Relaxed structures: amorphous SiO2/HfO2 with an oxide layer of 75% Be and 25% Ba

Each slab has the added oxide between SiO2 below and HfO2 above. Learned potentials melted, quenched and relaxed it. DFT then relaxed only its middle, for up to 12 steps.

A slab (Ba2Be6Hf24O104Si24), relaxed in r2SCAN:
160
Lattice="10.5 0 0 0 10.5 0 0 0 28" pbc="T T F"
O 2.688 8.373 5.161
O 5.634 8.903 5.201
O 8.114 7.74 5.258
O 8.917 5.226 5.493
O 0.233 7.231 5.482
O 9.83 2.774 5.705
O 2.514 5.866 5.831
O 7.098 3.295 5.909
Si 9.237 6.753 5.921
Si 4.132 8.754 5.863
O 1.936 1.716 5.981
Si 1.753 7.309 6.008
Si 7.04 8.724 6.005
O 4.581 2.198 6.171
Si 8.638 3.799 6.206
O 4.945 4.82 6.151
O 7.721 10.191 6.224
Si 0.407 1.832 6.533
O 3.812 10.216 6.471
O 10.269 0.332 6.577
Si 5.612 3.394 6.575
Si 3.354 1.25 6.682
Si 3.883 5.871 6.726
O 4.424 7.41 6.751
Si 8.854 0.055 7.337
O 9.16 6.843 7.544
O 6.888 8.104 7.526
O 1.863 7.658 7.628
O 8.757 3.938 7.833
O 0.353 2.418 8.071
O 8.46 1.379 8.187
O 5.71 3.415 8.179
O 3.043 1.366 8.251
O 3.432 5.638 8.281
Si 8.254 7.881 8.398
O 9.001 9.326 8.381
Si 9.342 2.672 8.664
Si 2.546 6.866 8.906
Si 4.797 4.218 9.266
O 3.68 7.849 9.447
Si 3.398 1.73 9.797
O 3.572 3.373 9.809
O 8.043 7.532 9.947
O 5.55 5.288 10.059
O 1.632 6.329 10.101
O 9.058 3.037 10.198
O 4.815 1.242 10.414
O 7.249 0.267 10.465
O 2.158 1.247 10.655
O 10.166 0.375 10.862
Si 3.94 8.096 11.031
O 5 9.28 10.995
Si 5.772 0.163 11.194
O 10.291 7.643 11.284
Si 8.602 0.238 11.387
Si 8.698 7.737 11.442
Si 1.288 7.113 11.545
Be 5.447 5.686 11.553
O 2.418 8.327 11.626
Si 0.902 1.178 11.666
Si 9.272 2.943 11.825
O 0.369 2.71 11.95
O 4.545 6.871 11.859
O 8.509 9.252 12.072
O 8.533 1.564 12.352
O 7.929 6.691 12.361
O 8.754 4.21 12.644
O 6.151 4.835 12.569
O 6.083 0.258 12.757
O 1.383 6.248 12.858
O 1.295 0.586 13.084
Si 7.578 5.267 13.095
Be 0.556 6.215 14.209
Be 1.674 1.429 14.344
O 9.733 6.919 14.407
Ba 3.588 7.044 14.389
Si 5.939 10.337 14.356
O 4.385 9.908 14.559
O 7.518 5.448 14.743
Ba 9.792 9.621 14.663
O 3.125 1.794 14.912
O 6.822 9.057 14.914
O 6.435 1.2 15.08
O 4.467 4.535 15.078
O 1.312 5.478 15.328
Be 8.613 6.501 15.265
O 1.57 8.568 15.258
Be 3.567 0.344 15.404
O 0.613 1.412 15.438
Be 3.979 3.055 15.39
Hf 6.003 4.785 16.257
O 4.939 2.803 16.648
O 5.67 6.81 16.646
O 8.342 7.136 16.678
O 7.526 3.384 16.934
O 8.092 10.39 16.931
O 2.947 10.46 16.854
O 3.01 6.855 17.018
Hf 6.768 8.573 16.978
O 5.526 10.224 17.025
Hf 6.559 1.491 17.078
Hf 1.77 8.582 17.139
Hf 1.422 1.478 17.199
O 2.33 3.35 17.162
Hf 1.542 5.299 17.202
O 0.419 10.023 17.631
O 10.171 4.801 17.816
O 0.553 7.142 17.915
O 10.274 1.912 18.246
O 5.222 4.87 18.206
Hf 9.226 0.022 18.521
Hf 3.955 3.226 18.495
Hf 8.869 3.422 18.453
Hf 4.354 6.734 18.484
Hf 9.204 6.709 18.453
Hf 4.226 10.283 18.57
O 5.456 8.443 18.661
O 5.254 1.587 18.76
O 8.268 8.582 18.868
O 2.713 1.491 18.986
O 7.886 1.583 18.955
O 2.808 5.118 19.003
O 7.975 5.175 19.044
O 2.885 8.666 18.972
O 3.951 3.348 20.632
O 9.202 3.34 20.634
O 3.957 6.84 20.632
O 9.206 6.843 20.631
O 3.956 10.338 20.635
O 9.205 10.34 20.634
O 1.426 3.341 20.829
O 6.676 3.341 20.828
O 1.432 6.843 20.824
O 6.681 6.842 20.831
O 1.429 10.342 20.829
O 6.679 10.34 20.826
Hf 2.542 1.592 21.118
Hf 7.793 1.591 21.118
Hf 2.545 5.092 21.116
Hf 7.793 5.091 21.117
Hf 2.548 8.592 21.118
Hf 7.798 8.591 21.119
Hf 5.205 3.341 22.216
Hf 10.456 3.34 22.218
Hf 5.21 6.841 22.218
Hf 10.463 6.841 22.213
Hf 5.213 10.339 22.216
Hf 10.46 10.339 22.218
O 1.106 1.59 22.645
O 3.916 1.597 22.587
O 6.356 1.59 22.641
O 9.165 1.592 22.591
O 1.106 5.092 22.639
O 3.913 5.094 22.593
O 6.355 5.09 22.642
O 9.166 5.094 22.588
O 1.113 8.59 22.641
O 3.921 8.591 22.592
O 6.362 8.593 22.643
O 9.172 8.593 22.591

A slab (Ba2Be6Hf24O104Si24), relaxed in r2SCAN:
160
Lattice="10.5 0 0 0 10.5 0 0 0 28" pbc="T T F"
O 8.064 9.692 5.056
O 6.904 7.275 5.297
O 8.141 2.042 5.497
O 1.685 6.778 5.567
O 9.667 7.594 5.571
O 1.143 9.414 5.561
O 4.306 6.373 5.693
Si 8.178 8.204 5.761
O 1.596 1.596 5.874
O 2.412 4.269 5.935
Si 8.206 0.493 6.05
Si 0.683 7.931 6.094
O 10.346 3.455 6.249
Si 2.838 5.842 6.22
Si 5.647 7.048 6.349
Si 0.858 0.258 6.442
Si 1.409 3.101 6.507
O 9.749 0.4 6.565
Si 8.802 3.103 6.574
O 8.108 4.556 6.748
O 6.993 0.261 7.145
O 5.395 8.51 7.078
O 7.948 8.412 7.381
O 6.148 6.028 7.497
O 0.767 7.976 7.725
O 2.857 6.079 7.814
Si 6.639 9.309 7.814
O 8.52 2.298 7.97
O 1.36 10.481 7.965
O 1.627 2.932 8.095
Si 7.375 5.182 8.066
Si 0.899 9.18 8.816
O 6.852 3.969 8.999
O 8.375 6.07 8.985
Si 3.269 5.679 9.332
Si 7.804 2.708 9.35
O 6.493 9.378 9.4
Si 2.141 3.025 9.623
O 3.357 4.087 9.57
O 4.696 6.274 9.821
O 2.108 8.814 9.822
O 10.1 9.475 9.759
O 6.911 1.602 10.099
O 2.7 1.651 10.237
O 2.085 6.24 10.273
O 8.96 3.076 10.382
O 0.978 3.584 10.606
Si 8.37 6.281 10.593
O 4.354 10.169 10.598
Si 5.738 9.401 10.831
Si 2.007 7.7 10.991
O 8.525 7.818 11.05
Si 10.036 3.866 11.245
O 9.615 5.448 11.229
O 6.969 5.716 11.2
Si 5.48 6.4 11.242
Si 9.785 8.843 11.238
Si 3.6 0.902 11.357
O 5.773 7.96 11.46
Si 6.462 1.482 11.645
O 0.494 7.797 11.579
O 4.885 1.914 11.782
O 6.522 10.35 11.987
O 3.115 7.789 12.101
O 4.692 5.743 12.476
O 9.578 9.83 12.476
O 2.82 0.475 12.659
O 7.322 2.223 12.757
O 9.935 3.515 12.792
Be 3.441 6.559 12.928
Be 6.046 10.117 13.747
O 1.325 8.799 13.942
O 4.895 9.25 13.851
Be 7.795 1.422 14.032
Ba 5.381 3.704 13.959
O 2.539 6.066 14.043
Ba 10.403 6.409 13.96
Si 9.962 3 14.345
O 9.323 1.482 14.415
Hf 3.097 9.801 14.375
Hf 10.402 9.995 14.378
O 6.66 0.649 14.703
O 0.991 3.24 14.722
O 8.862 3.966 15.091
O 1.472 0.535 15.156
O 9.472 8.544 15.334
O 4.039 0.987 15.427
O 3.5 4.047 15.754
Hf 2.348 2.207 15.88
Hf 2.824 6.199 15.947
O 3.208 8.24 15.876
Be 5.593 0.813 16.052
O 6.488 4.674 16.136
Si 8.093 4.618 16.453
O 8.805 6.066 16.564
O 1.026 6.508 16.834
O 5.899 2.21 17.042
O 4.524 6.318 17.049
O 5.715 9.913 17.082
O 0.882 2.399 17.199
Hf 9.632 7.812 17.199
Hf 4.79 4.199 17.424
O 0.022 9.803 17.523
Hf 4.367 8.376 17.608
O 8.299 3.669 17.747
O 3.456 2.319 17.933
O 8.111 8.382 18.168
O 3.287 10.243 18.194
Be 9.844 0.515 18.311
Be 4.263 0.995 18.308
O 2.829 4.73 18.299
O 8.317 0.801 18.609
Hf 7.04 2.494 18.727
O 2.74 7.803 18.723
Hf 1.684 2.906 18.849
Hf 1.546 9.531 18.849
Hf 6.875 9.708 18.794
Hf 1.515 6.134 18.863
O 5.683 4.048 19.168
O 0.236 7.797 19.186
O 5.516 8.232 19.238
O 0.543 0.933 19.317
O 5.541 0.933 19.297
O 0.439 4.447 19.314
O 6.84 2.647 20.948
O 1.584 2.65 20.94
O 1.588 6.146 20.94
O 6.839 6.14 20.945
O 1.584 9.644 20.939
O 6.833 9.65 20.947
O 4.309 2.646 21.133
O 9.56 2.651 21.144
O 4.312 6.146 21.141
O 9.56 6.15 21.136
O 4.308 9.649 21.142
O 9.554 9.647 21.131
Hf 0.17 0.896 21.42
Hf 5.424 0.899 21.431
Hf 0.175 4.401 21.425
Hf 5.426 4.396 21.428
Hf 0.173 7.9 21.421
Hf 5.422 7.898 21.428
Hf 2.836 2.646 22.524
Hf 8.088 2.647 22.534
Hf 2.836 6.146 22.527
Hf 8.089 6.147 22.529
Hf 2.833 9.646 22.526
Hf 8.087 9.646 22.528
O 1.537 0.896 22.892
O 6.79 0.901 22.907
O 9.232 0.892 22.948
O 1.538 4.402 22.902
O 3.981 4.392 22.947
O 6.791 4.396 22.906
O 1.541 7.899 22.896
O 6.793 7.896 22.898
O 9.235 7.899 22.949
O 3.978 0.901 22.952
O 9.234 4.402 22.953
O 3.982 7.896 22.952

A slab (Ba2Be6Hf24O104Si24), relaxed in r2SCAN:
160
Lattice="10.5 0 0 0 10.5 0 0 0 28" pbc="T T F"
O 3.106 8.949 5.133
O 0.48 10.253 5.162
O 5.95 8.423 5.285
O 4.925 0.256 5.614
O 8.492 9.428 5.721
Si 4.584 9.181 5.811
O 8.967 1.576 5.863
Si 1.683 9.349 5.856
Si 9.61 0.079 6.041
O 7.892 6.78 5.959
Si 7.364 8.308 6.129
O 0.907 7.991 6.25
O 6.48 2.259 6.377
O 8.209 4.13 6.553
O 10.202 5.732 6.672
Si 5.309 1.259 6.818
Si 8.014 2.541 6.785
Si 8.597 5.654 6.903
O 3.987 2.076 7.186
O 2.145 10.183 7.168
Si 0.682 6.831 7.328
O 4.511 8.769 7.405
O 10.131 0.107 7.598
O 2.105 6.207 7.7
O 7.072 8.589 7.712
O 5.833 0.377 8.081
O 1.533 2.036 8.146
Si 1.116 0.447 8.161
O 8.243 2.182 8.357
Si 3.064 2.583 8.385
Si 5.747 9.278 8.351
O 3.358 4.165 8.452
O 8.265 6.064 8.453
O 0.012 7.313 8.733
Si 2.675 5.5 9.02
Si 9.154 6.894 9.496
O 1.349 10.422 9.696
O 3.671 2.053 9.776
Si 8.571 2.161 9.911
O 9.891 3.16 9.924
O 1.367 5.011 9.865
O 8.426 8.275 9.871
O 5.346 9.171 9.926
O 3.78 6.201 9.974
O 8.54 0.536 10.307
Si 0.01 4.516 10.569
O 9.529 5.83 10.686
O 7.509 2.908 10.833
Si 8.7 9.52 10.866
O 6.013 7.099 11.349
Si 0.99 10.346 11.302
Si 3.92 1.909 11.351
Si 4.45 6.552 11.427
Si 4.6 9.373 11.376
O 10.203 9.366 11.372
O 3.893 0.289 11.495
O 3.613 8.039 11.706
O 0.531 1.344 11.763
O 5.288 2.435 11.973
O 2.7 2.672 12.106
O 0.386 4.058 12.074
O 7.931 8.963 12.187
Si 6.861 2.77 12.331
Si 1.133 2.659 12.502
O 1.836 9.657 12.455
O 4.395 5.529 12.619
Si 6.653 8.023 12.569
O 5.566 9.256 12.678
Be 2.407 8.332 12.94
O 7.721 1.669 13.138
O 6.897 4.206 13.071
O 6.951 7.095 13.829
O 0.752 2.701 14.058
O 1.944 7.48 14.069
Ba 9.853 8.904 14.25
Be 7.096 0.871 14.332
Hf 5.717 5.376 14.314
O 5.703 1.441 14.624
O 3.405 1.526 14.557
Ba 9.292 4.521 14.569
Be 4.535 0.426 14.729
Be 4.632 2.52 14.755
O 4.429 6.882 15.068
O 4.5 3.98 15.243
Be 2.811 6.938 15.2
O 7.599 10.167 15.154
O 4.175 9.593 15.315
O 0.616 0.118 15.477
Hf 1.749 1.733 15.504
Be 4.95 8.269 15.521
O 7.12 4.623 15.668
O 2.442 6.224 16.621
O 2.174 3.329 16.717
O 5.697 8.454 16.871
O 9.303 8.655 16.879
O 8.784 5.728 17.048
Hf 3.717 4.73 17.089
Hf 7.516 9.911 17.138
O 5.67 0.583 17.169
O 9.138 0.783 17.197
O 2.138 8.792 17.153
O 2.28 0.802 17.284
O 5.71 5.554 17.342
Si 7.327 4.939 17.351
Hf 3.913 9.824 17.466
Hf 0.408 9.924 17.462
O 7.398 3.344 18.013
O 4.051 3.179 18.409
O 0.265 3.166 18.471
Hf 2.073 7.215 18.533
Hf 9.23 7.16 18.503
Hf 5.657 1.913 18.62
Hf 9.128 2.122 18.632
Hf 2.046 2.285 18.625
Hf 5.73 7.239 18.579
O 7.451 8.381 18.649
O 4 8.363 18.824
O 3.703 5.823 18.94
O 0.352 8.446 18.861
O 7.408 5.817 19.015
O 0.446 5.988 19.02
O 0.431 0.728 19.069
O 4.01 0.668 19.088
O 7.395 0.784 19.054
O 2.154 1.825 20.681
O 5.655 1.825 20.684
O 9.155 1.826 20.684
O 2.156 7.077 20.69
O 5.655 7.072 20.687
O 9.159 7.077 20.687
O 2.159 4.549 20.879
O 5.658 4.546 20.881
O 9.158 4.549 20.884
O 2.159 9.797 20.882
O 5.659 9.796 20.879
O 9.157 9.797 20.881
Hf 0.407 0.412 21.165
Hf 3.909 0.41 21.164
Hf 7.409 0.412 21.168
Hf 0.408 5.664 21.172
Hf 3.909 5.663 21.169
Hf 7.408 5.661 21.169
Hf 2.158 3.074 22.267
Hf 5.657 3.074 22.27
Hf 9.158 3.074 22.27
Hf 2.157 8.326 22.275
Hf 5.657 8.325 22.271
Hf 9.157 8.326 22.271
O 0.407 1.779 22.637
O 3.907 1.778 22.635
O 7.408 1.778 22.641
O 0.407 7.031 22.645
O 3.909 7.029 22.643
O 7.408 7.029 22.64
O 0.41 4.22 22.694
O 3.908 4.22 22.695
O 7.406 4.22 22.696
O 0.407 9.473 22.694
O 3.909 9.471 22.695
O 7.406 9.471 22.695

A slab (Ba2Be6Hf24O104Si24), relaxed in r2SCAN:
160
Lattice="10.5 0 0 0 10.5 0 0 0 28" pbc="T T F"
O 5.563 3.87 5.123
O 8.309 4.967 5.137
O 2.836 3.386 5.357
O 0.028 6.51 5.396
O 0.514 9.245 5.512
O 0.252 3.848 5.62
O 1.137 1.319 5.815
Si 7.028 4.199 5.825
Si 9.777 5.136 5.859
O 6.629 0.207 6.017
O 9.182 0.542 6.036
O 7.637 2.713 6.033
Si 4.324 3.213 5.999
O 4.456 1.588 6.128
Si 1.472 2.885 6.093
Si 0.607 7.782 6.226
O 4.326 9.26 6.176
Si 0.201 0.11 6.347
Si 7.81 1.194 6.533
O 2.194 7.564 6.545
Si 5.103 0.162 6.569
O 6.644 5.121 7.12
Si 3.623 8.075 7.115
O 4.559 6.758 7.329
O 4.365 4.037 7.421
O 9.522 5.233 7.446
O 10.154 7.907 7.55
O 1.792 2.909 7.685
Si 5.218 5.362 7.888
O 0.399 10.289 7.969
O 7.838 1.337 8.134
O 5.194 0.178 8.177
O 3.38 8.829 8.541
Si 10.381 8.952 8.782
Si 6.395 1.047 8.938
O 5.846 2.582 8.994
Si 9.379 4.834 8.998
Si 1.597 3.357 9.245
O 10.493 3.723 9.412
O 7.987 4.144 9.51
O 5.545 5.182 9.464
O 2.459 4.68 9.693
O 9.094 9.3 9.71
Si 6.407 3.841 9.826
O 0.848 8.125 9.801
O 9.605 6.133 9.913
O 1.729 2.058 10.216
Si 3.591 8.816 10.152
O 6.803 0.461 10.352
O 3.339 7.238 10.554
O 5.086 9.231 10.582
Si 0.149 7.008 10.791
O 2.688 10.064 10.756
Si 2.765 5.754 10.961
Si 2.499 1.095 11.325
O 6.31 3.328 11.351
Si 9.099 9.256 11.355
O 3.91 1.907 11.486
O 1.24 6.088 11.506
Ba 9.1 2.415 11.637
Si 6.072 10.012 11.645
O 9.767 7.85 11.85
O 7.583 9.248 11.94
O 9.913 10.482 11.961
O 3.626 5.028 12.052
Si 5.268 2.358 12.249
O 5.998 0.953 12.555
O 1.671 1.002 12.708
O 5.526 9.089 13.014
Be 0.471 0.077 13.123
Be 4.548 4.831 13.231
O 5.075 3.351 13.492
Be 7.067 8.799 13.475
O 9.59 2.547 13.964
O 7.666 7.425 14.009
O 5.154 5.947 14.093
O 8.935 5.11 14.191
Be 8.97 6.595 14.424
Be 6.275 6.926 14.481
O 0.234 9.879 14.473
O 7.195 9.855 14.672
O 3.217 8.669 14.825
Si 8.854 3.657 14.876
Hf 4.93 9.829 14.894
O 4.503 1.268 15.089
O 10.031 7.495 15.191
O 7.312 3.294 15.307
Ba 1.583 2.122 15.541
O 3.544 4.207 15.452
Hf 8.878 9.284 15.501
O 5.68 7.785 15.643
Hf 1.413 8.327 15.56
Hf 5.318 3.085 15.658
Hf 4.091 6.149 15.887
O 9.889 3.692 16.224
O 2.075 6.533 16.594
O 8.862 0.266 16.712
O 5.464 4.959 16.815
O 5.071 10.003 16.941
O 1.385 9.58 16.968
O 8.149 8.198 17.177
O 5.82 2.286 17.608
Hf 6.139 8.429 17.624
Si 9.451 4.018 17.746
O 8.644 5.417 17.73
O 4.427 7.192 17.733
O 3.078 1.489 17.892
O 0.291 1.644 18.144
O 8.433 2.82 18.226
Be 6.91 3.17 18.239
Hf 4.815 0.712 18.527
Hf 9.063 0.803 18.537
Hf 1.58 5.849 18.523
Hf 1.655 0.211 18.59
O 0.237 4.347 18.732
Hf 5.22 5.625 18.728
Hf 8.729 7.038 18.786
O 0.194 7.159 18.845
O 6.689 9.973 18.997
O 3.321 4.903 19.078
O 6.687 7.09 19.056
O 6.643 4.289 19.208
O 3.417 9.799 19.19
O 10.264 9.835 19.185
O 1.586 0.566 20.753
O 5.091 0.564 20.753
O 8.589 0.568 20.754
O 1.595 5.817 20.767
O 5.094 5.816 20.767
O 8.597 5.821 20.773
O 1.59 3.29 20.958
O 5.093 3.289 20.955
O 8.593 3.293 20.962
O 1.595 8.537 20.95
O 5.093 8.535 20.951
O 8.594 8.54 20.959
Hf 3.343 4.405 21.247
Hf 3.344 9.653 21.233
Hf 6.842 9.653 21.237
Hf 10.345 9.655 21.235
Hf 6.842 4.407 21.252
Hf 10.343 4.408 21.254
Hf 1.589 1.815 22.341
Hf 5.091 1.815 22.34
Hf 8.59 1.815 22.343
Hf 1.596 7.07 22.348
Hf 5.094 7.069 22.349
Hf 8.596 7.072 22.355
O 3.341 0.522 22.705
O 6.84 0.52 22.709
O 10.338 0.52 22.71
O 3.346 5.773 22.722
O 6.844 5.774 22.727
O 10.351 5.774 22.73
O 3.341 2.963 22.77
O 6.84 2.962 22.774
O 10.341 2.962 22.776
O 3.344 8.218 22.769
O 6.842 8.217 22.77
O 10.348 8.218 22.769

A slab (Ba2Be6Hf24O104Si24), relaxed in r2SCAN:
160
Lattice="10.5 0 0 0 10.5 0 0 0 28" pbc="T T F"
O 8.124 0.929 5.249
O 9.106 3.44 5.45
O 7.974 6.078 5.393
O 0.269 1.223 5.521
O 7.489 8.835 5.466
O 5.513 0.102 5.562
Si 9.298 1.867 5.887
Si 7.098 10.354 5.911
O 2.879 0.58 6.061
Si 7.268 7.373 6.147
O 4.642 2.486 6.154
Si 8.251 4.642 6.172
O 5.643 7.14 6.186
O 1.047 9.253 6.326
Si 1.318 0.357 6.442
Si 4.408 0.924 6.446
O 6.774 4.021 6.372
O 4.247 4.987 6.409
O 2.831 7.26 6.505
Si 5.257 3.793 6.84
Si 4.265 6.544 6.829
Si 1.547 7.996 7.232
O 7.22 0.104 7.523
O 9.171 1.807 7.508
O 0.276 7.023 7.515
O 9.016 5.047 7.561
O 8.074 7.434 7.58
O 4.71 0.629 8.036
O 1.049 0.831 7.979
Si 9.333 6.546 8.135
O 5.75 8.758 8.339
O 5.366 3.629 8.453
O 4.401 6.579 8.451
O 2.059 8.61 8.64
Si 6.03 10.327 8.577
Si 10.263 1.562 8.66
O 2.837 3.448 9.013
O 0.263 2.992 9.292
Si 4.98 7.758 9.398
Si 4.345 3.57 9.686
O 9.422 6.608 9.713
O 9.77 0.624 9.875
Si 1.636 3.201 10.138
O 6.24 0.013 10.163
Si 2.237 8.471 10.209
O 3.867 8.597 10.271
O 7.299 5.265 10.521
O 4.66 4.845 10.632
O 7.744 2.124 10.705
O 4.596 2.327 10.713
O 1.706 7.029 10.67
O 5.792 7.188 10.695
O 1.871 1.804 10.945
Si 8.67 5.992 10.998
O 1.589 9.632 11.114
Si 9.135 1.307 11.188
O 1.795 4.448 11.166
Si 6.872 0.916 11.348
Si 5.917 5.616 11.296
O 9.482 4.793 11.729
Si 1.974 5.931 11.841
Si 1.919 0.511 11.929
O 8.221 0.132 11.956
O 9.989 2.301 12.04
O 3.528 0.41 12.246
O 8.778 7.051 12.222
Si 4.384 1.815 12.255
Be 9.005 3.465 12.325
O 5.864 1.159 12.561
O 3.353 6.37 12.559
Ba 4.973 8.701 12.773
O 6.098 5.501 12.885
Be 9.732 5.939 12.924
O 0.836 6.04 13.005
O 1.119 0.53 13.298
O 3.822 2.824 13.311
O 7.957 3.249 13.411
Be 3.548 6.154 14.085
Be 0.551 1.603 14.303
Be 2.852 3.406 14.314
O 9.355 5.39 14.344
Ba 9.097 9.278 14.258
Be 8.627 2.491 14.619
Hf 7.265 4.875 14.599
O 9.603 1.353 14.73
O 2.813 4.928 14.683
O 6.461 9.421 14.725
O 1.481 2.834 14.93
O 3.974 7.428 14.934
Hf 0.756 5.14 14.962
O 7.149 6.767 15.165
O 0.982 6.939 15.66
O 8.374 3.47 15.809
Hf 6.04 8.111 15.993
O 5.891 4.482 16.087
Hf 2.471 8.01 16.355
O 1.394 9.613 16.719
O 0.551 4.463 16.919
O 3.922 2.622 16.991
O 4.333 8.659 17.137
Hf 2.021 2.888 17.343
O 7.648 8.544 17.309
Hf 9.23 3.103 17.538
O 0.328 1.758 17.576
Si 6.141 4.801 17.634
O 7.748 5.133 17.864
O 8.196 1.548 17.959
O 5.617 6.342 18.048
O 2.498 6.791 18.005
O 5.795 0.589 18.366
Hf 7.635 10.312 18.529
Hf 1.025 10.476 18.478
Hf 0.779 5.63 18.628
O 2.553 1.384 18.707
Hf 4.531 1.953 18.737
O 9.718 6.901 18.72
O 5.731 3.751 18.844
Hf 7.802 6.972 18.751
Hf 4.225 7.747 18.842
O 2.274 4.13 18.955
O 9.616 9.753 19.045
O 9.819 4.159 19.141
O 2.613 9.161 19.158
O 6.14 8.595 19.256
O 0.812 0.239 20.708
O 4.311 0.246 20.704
O 7.812 0.246 20.706
O 0.815 5.489 20.711
O 4.312 5.497 20.709
O 7.811 5.499 20.712
O 0.814 2.963 20.902
O 4.313 2.971 20.905
O 7.816 2.972 20.899
O 0.812 8.213 20.893
O 4.313 8.22 20.906
O 7.811 8.22 20.905
Hf 2.562 4.085 21.194
Hf 6.064 4.089 21.19
Hf 9.566 4.087 21.193
Hf 2.561 9.333 21.186
Hf 6.062 9.337 21.192
Hf 9.563 9.335 21.187
Hf 0.812 1.496 22.293
Hf 4.311 1.498 22.29
Hf 7.813 1.502 22.289
Hf 4.312 6.748 22.295
Hf 0.812 6.75 22.291
Hf 7.812 6.752 22.296
O 2.561 0.203 22.658
O 6.059 0.208 22.661
O 9.561 0.206 22.659
O 2.56 2.645 22.722
O 6.065 2.649 22.714
O 9.563 2.648 22.719
O 2.565 5.456 22.665
O 6.06 5.458 22.664
O 9.563 5.458 22.664
O 2.557 7.898 22.717
O 6.063 7.9 22.723
O 9.566 7.9 22.715

A slab (Ba2Be6Hf24O104Si24), relaxed in r2SCAN:
160
Lattice="10.5 0 0 0 10.5 0 0 0 28" pbc="T T F"
O 7.371 4.934 5.196
O 4.651 5.591 5.168
O 1.428 1.684 5.443
O 9.384 2.866 5.438
O 2.756 3.813 5.404
O 6.246 7.569 5.383
O 9.777 0.232 5.708
Si 6.162 5.963 5.685
O 4.251 1.66 5.87
Si 10.389 1.69 6.012
O 6.855 2.518 6.048
Si 8.045 3.649 6.024
Si 3.29 5.213 5.987
O 2.093 6.323 5.999
O 6.211 10.37 6.009
Si 2.782 2.344 6.092
O 8.3 8.687 6.156
O 0.492 8.458 6.346
Si 6.706 8.83 6.329
Si 5.757 1.38 6.483
Si 9.676 9.382 6.591
Si 1.117 7.121 7.038
O 6.214 5.723 7.291
O 8.59 4.231 7.464
O 3.717 4.89 7.517
O 10.267 6.33 7.524
O 10.495 1.789 7.643
O 2.528 2.356 7.711
O 6.161 8.542 7.826
O 5.701 1.542 8.096
O 9.468 9.701 8.162
O 0.676 4.146 8.328
Si 9.78 4.975 8.29
Si 5.046 5.304 8.323
O 2.06 7.514 8.309
Si 1.121 2.605 8.485
O 5.499 3.971 9.14
Si 6.237 7.917 9.296
Si 5.849 2.424 9.416
O 5.276 6.568 9.362
O 7.877 7.956 9.625
Si 9.136 9.036 9.588
O 9.421 5.279 9.836
O 7.397 2.142 9.856
Si 1.583 7.718 9.895
O 1.033 2.109 10.003
O 0.101 8.467 10.083
O 5.473 8.916 10.31
O 1.322 6.256 10.535
O 4.897 1.81 10.565
O 8.67 10.228 10.605
O 2.773 8.533 10.666
Si 8.038 1.205 11.005
Si 10.479 5.487 11.094
Si 4.246 8.774 11.37
Si 0.388 2.394 11.494
O 9.28 2.016 11.6
O 0.446 4.035 11.658
Si 5.197 1.129 12.009
O 6.833 0.842 12.058
O 9.771 6.458 12.189
O 4.321 10.227 12.151
O 4.609 7.529 12.332
O 1.09 1.45 12.546
O 4.53 4.855 12.887
O 4.733 2.116 13.179
Si 4.091 6.32 13.322
Ba 9.508 9.106 13.338
Be 9.018 5.9 13.372
O 8.668 4.445 13.471
O 2.5 6.702 13.573
Be 4.903 3.6 13.684
Ba 2.521 1.375 14.458
Si 9.26 3.54 14.618
O 0.319 3.291 14.739
O 8.879 6.815 14.681
O 4.623 6.585 14.852
O 8.264 2.324 14.971
Be 1.307 4.389 15.145
O 5.461 3.589 15.184
O 2.765 3.983 15.19
O 0.747 8.805 15.322
Hf 2.324 7.412 15.396
O 8.192 9.988 15.381
O 0.641 5.804 15.636
Be 8.497 0.977 15.826
O 3.448 9.003 15.768
Si 9.556 6.076 15.933
Be 5.706 6.645 15.893
O 8.877 4.525 16.051
Hf 6.973 3.328 16.456
O 6.251 7.855 16.59
O 9.893 1.016 16.707
Hf 4.002 4.351 16.679
O 5.903 5.448 16.944
O 2.952 6.14 16.892
O 7.364 1.325 17.006
Hf 0.463 9.786 17.05
Hf 7.276 9.457 17.087
O 2.154 0.571 17.184
O 5.459 10.328 17.422
O 9.281 6.527 17.485
Hf 3.612 9.59 17.626
O 5.406 2.984 17.708
O 9.281 9.079 17.8
O 2.821 3.348 17.895
O 1.751 8.416 17.92
O 8.138 3.243 18.32
Be 8.783 7.784 18.46
Hf 9.206 1.515 18.58
Hf 5.906 6.758 18.646
Hf 5.796 1.359 18.703
O 4.208 8.026 18.718
Hf 1.954 1.904 18.776
O 0.149 3.018 18.77
Hf 9.379 4.768 18.756
Hf 2.466 6.691 18.778
O 7.344 8.152 18.83
O 0.44 0.413 19.156
O 3.888 0.68 19.188
O 4.127 5.568 19.224
O 0.689 5.665 19.218
O 7.546 0.433 19.259
O 7.567 5.554 19.276
O 2.296 1.655 20.866
O 5.79 1.653 20.86
O 9.299 1.657 20.858
O 2.296 6.903 20.862
O 5.793 6.904 20.862
O 9.297 6.907 20.86
O 2.294 4.381 21.056
O 5.791 4.383 21.051
O 9.293 4.385 21.053
O 2.296 9.63 21.054
O 5.792 9.633 21.058
O 9.296 9.636 21.054
Hf 7.544 0.25 21.345
Hf 0.547 0.253 21.347
Hf 0.543 5.501 21.345
Hf 4.043 5.502 21.347
Hf 7.543 5.502 21.345
Hf 4.044 0.251 21.351
Hf 2.293 2.917 22.447
Hf 5.792 2.916 22.441
Hf 9.293 2.915 22.44
Hf 2.294 8.166 22.445
Hf 5.794 8.165 22.446
Hf 9.295 8.168 22.442
O 0.544 1.627 22.817
O 4.045 1.628 22.82
O 7.545 1.626 22.811
O 0.544 6.878 22.814
O 4.043 6.877 22.817
O 7.545 6.877 22.814
O 0.541 4.068 22.871
O 4.044 4.069 22.873
O 7.541 4.066 22.867
O 0.544 9.32 22.872
O 4.043 9.318 22.878
O 7.544 9.318 22.871
